Relaxed surfaces of CsRuIr2As3 (F222)

Miller indices refer to the conventional cell with roughly a = 5.7 Å, b = 17.0 Å, c = 15.2 Å. A slab's termination, or an adsorbate's site, needn't be the most stable one. Unless it was free, the lattice is the bulk crystal's, which may come from another functional.

A (001) slab (12 As, 4 Cs, 8 Ir and 4 Ru atoms), relaxed in RPBE:
28
Lattice="5.7522 0 0 -2.8761 8.6465 0 0 0 32.4004" pbc="T T F"
Cs -1.459 7.187 8.698
As 1.461 1.472 10.817
As 4.317 4.27 10.799
As 1.417 7.176 10.833
Ir 0.001 2.857 12.21
Ru 2.881 2.877 12.211
Ru -0.005 5.73 12.186
Ir 2.884 5.748 12.178
Ir -2.872 8.637 12.209
Ir -0.003 8.638 12.209
As 4.297 1.453 13.592
As 1.441 4.315 13.568
As -1.42 7.153 13.572
Cs 1.439 1.749 16.209
Cs 1.438 6.898 16.193
As 4.334 1.494 18.828
As 1.44 4.331 18.832
As -1.457 7.193 18.808
Ir -0.003 0.009 20.191
Ir 2.88 0.01 20.192
Ru -0.005 2.917 20.217
Ir 2.884 2.899 20.22
Ir 0.001 5.79 20.188
Ru 2.88 5.77 20.192
As 1.418 1.471 21.567
As -1.435 4.377 21.601
As 1.46 7.174 21.583
Cs 4.295 1.46 23.703

A (001) slab with CO added as an adsorbate (24 As, 1 C, 8 Cs, 16 Ir, 1 O and 8 Ru atoms), relaxed in RPBE with the first 30 atoms held:
58
Lattice="2.8761 8.6465 0 -11.5044 0 0 0 0 32.4004" pbc="T T F"
Cs -7.211 7.187 7.448
Cs -1.459 7.187 7.448
As -7.187 4.27 9.549
As -1.435 4.27 9.549
As -10.043 1.472 9.567
As -4.291 1.472 9.567
As -4.335 7.176 9.583
As 1.417 7.176 9.583
Ir -8.621 5.748 10.928
Ru -5.757 5.73 10.936
Ir -2.869 5.748 10.928
Ru -0.005 5.73 10.936
Ru -8.623 2.877 10.961
Ir -5.751 2.857 10.96
Ru -2.871 2.877 10.961
Ir 0.001 2.857 10.96
Ir -8.624 8.637 10.959
Ir -5.756 8.638 10.959
Ir -2.872 8.637 10.959
Ir -0.003 8.638 10.959
As -7.208 1.453 12.342
As -1.455 1.453 12.342
As -10.064 4.315 12.318
As -4.312 4.315 12.318
As -7.172 7.153 12.322
As -1.42 7.153 12.322
Cs -4.314 6.898 14.943
Cs 1.438 6.898 14.943
Cs -10.065 1.749 14.959
Cs -4.313 1.749 14.959
As -7.158 1.56 17.521
As -4.319 4.321 17.54
As -7.285 7.189 17.507
As -1.401 7.24 17.55
As -1.383 1.583 17.733
As 1.337 4.3 17.8
Ru -2.939 5.848 18.83
Ir -5.721 8.633 18.778
Ir -5.747 0.052 18.877
Ir -5.781 5.808 18.862
Ir -11.492 0.032 19.004
Ir -2.858 0.058 18.995
Ir -8.612 2.869 19.031
Ru -5.759 2.944 18.953
Ru -8.667 5.794 18.967
Ir -2.867 2.972 19.063
Ir -0.079 5.839 19.072
Ru 0.011 2.986 19.593
As -4.372 1.497 20.33
As -7.163 4.414 20.336
As -4.322 7.224 20.254
As -9.887 1.217 20.397
As 1.458 7.208 20.397
As -1.755 4.64 20.497
C 0.566 3.521 21.277
O 0.887 3.769 22.394
Cs -7.157 1.563 22.541
Cs -1.592 1.357 22.615

A (001) slab with CO added as an adsorbate (24 As, 1 C, 8 Cs, 16 Ir, 1 O and 8 Ru atoms), relaxed in RPBE with the first 30 atoms held:
58
Lattice="2.8761 8.6465 0 -11.5044 0 0 0 0 32.4004" pbc="T T F"
Cs -7.211 7.187 7.448
Cs -1.459 7.187 7.448
As -7.187 4.27 9.549
As -1.435 4.27 9.549
As -10.043 1.472 9.567
As -4.291 1.472 9.567
As -4.335 7.176 9.583
As 1.417 7.176 9.583
Ir -8.621 5.748 10.928
Ru -5.757 5.73 10.936
Ir -2.869 5.748 10.928
Ru -0.005 5.73 10.936
Ru -8.623 2.877 10.961
Ir -5.751 2.857 10.96
Ru -2.871 2.877 10.961
Ir 0.001 2.857 10.96
Ir -8.624 8.637 10.959
Ir -5.756 8.638 10.959
Ir -2.872 8.637 10.959
Ir -0.003 8.638 10.959
As -7.208 1.453 12.342
As -1.455 1.453 12.342
As -10.064 4.315 12.318
As -4.312 4.315 12.318
As -7.172 7.153 12.322
As -1.42 7.153 12.322
Cs -4.314 6.898 14.943
Cs 1.438 6.898 14.943
Cs -10.065 1.749 14.959
Cs -4.313 1.749 14.959
As -1.483 1.433 17.548
As -10.047 4.321 17.537
As -7.198 7.125 17.481
As -7.082 1.491 17.55
As -4.214 4.337 17.745
As -1.526 7.09 17.813
Ir -8.662 0.023 18.787
Ru 0.053 2.813 18.837
Ir -8.588 2.866 18.901
Ru -8.598 5.727 18.9
Ir -8.634 8.607 18.854
Ru -5.707 2.895 19.009
Ir 0.036 5.689 19.036
Ir -5.735 5.783 18.978
Ir -0.007 8.614 18.996
Ir -5.808 0.004 19.056
Ir -2.813 2.856 19.086
Ru -2.829 5.754 19.596
As -10.07 1.423 20.243
As -7.202 4.339 20.338
As 1.537 7.136 20.321
As -4.324 1.443 20.406
As -4.593 7.353 20.43
As -1.157 4.046 20.473
C -2.296 6.316 21.287
O -2.006 6.656 22.381
Cs -7.222 1.56 22.542
Cs -1.452 1.179 22.563

A (001) slab (24 As, 8 Cs, 16 Ir and 8 Ru atoms), relaxed in RPBE with the first 30 atoms held:
56
Lattice="2.8761 8.6465 0 -11.5044 0 0 0 0 32.4004" pbc="T T F"
Cs -7.211 7.187 7.448
Cs -1.459 7.187 7.448
As -7.187 4.27 9.549
As -1.435 4.27 9.549
As -10.043 1.472 9.567
As -4.291 1.472 9.567
As -4.335 7.176 9.583
As 1.417 7.176 9.583
Ir -8.621 5.748 10.928
Ru -5.757 5.73 10.936
Ir -2.869 5.748 10.928
Ru -0.005 5.73 10.936
Ru -8.623 2.877 10.961
Ir -5.751 2.857 10.96
Ru -2.871 2.877 10.961
Ir 0.001 2.857 10.96
Ir -8.624 8.637 10.959
Ir -5.756 8.638 10.959
Ir -2.872 8.637 10.959
Ir -0.003 8.638 10.959
As -7.208 1.453 12.342
As -1.455 1.453 12.342
As -10.064 4.315 12.318
As -4.312 4.315 12.318
As -7.172 7.153 12.322
As -1.42 7.153 12.322
Cs -4.314 6.898 14.943
Cs 1.438 6.898 14.943
Cs -10.065 1.749 14.959
Cs -4.313 1.749 14.959
As -7.176 1.486 17.584
As -1.423 1.486 17.587
As -4.318 4.325 17.592
As 1.432 4.325 17.593
As -7.217 7.186 17.569
As -1.463 7.185 17.569
Ir -5.763 0.002 18.948
Ir -5.758 5.783 18.947
Ir -0.006 5.783 18.95
Ir -8.631 0.004 18.95
Ir -2.878 0.003 18.953
Ir -0.011 0.002 18.952
Ir -8.628 2.889 18.976
Ru -5.764 2.909 18.973
Ir -2.875 2.889 18.977
Ru -0.012 2.908 18.978
Ru -8.632 5.764 18.952
Ru -2.879 5.763 18.952
As -10.092 1.464 20.327
As -4.342 1.464 20.325
As -4.299 7.168 20.341
As 1.453 7.167 20.344
As -7.195 4.368 20.356
As -1.444 4.368 20.359
Cs -7.215 1.453 22.46
Cs -1.466 1.451 22.459
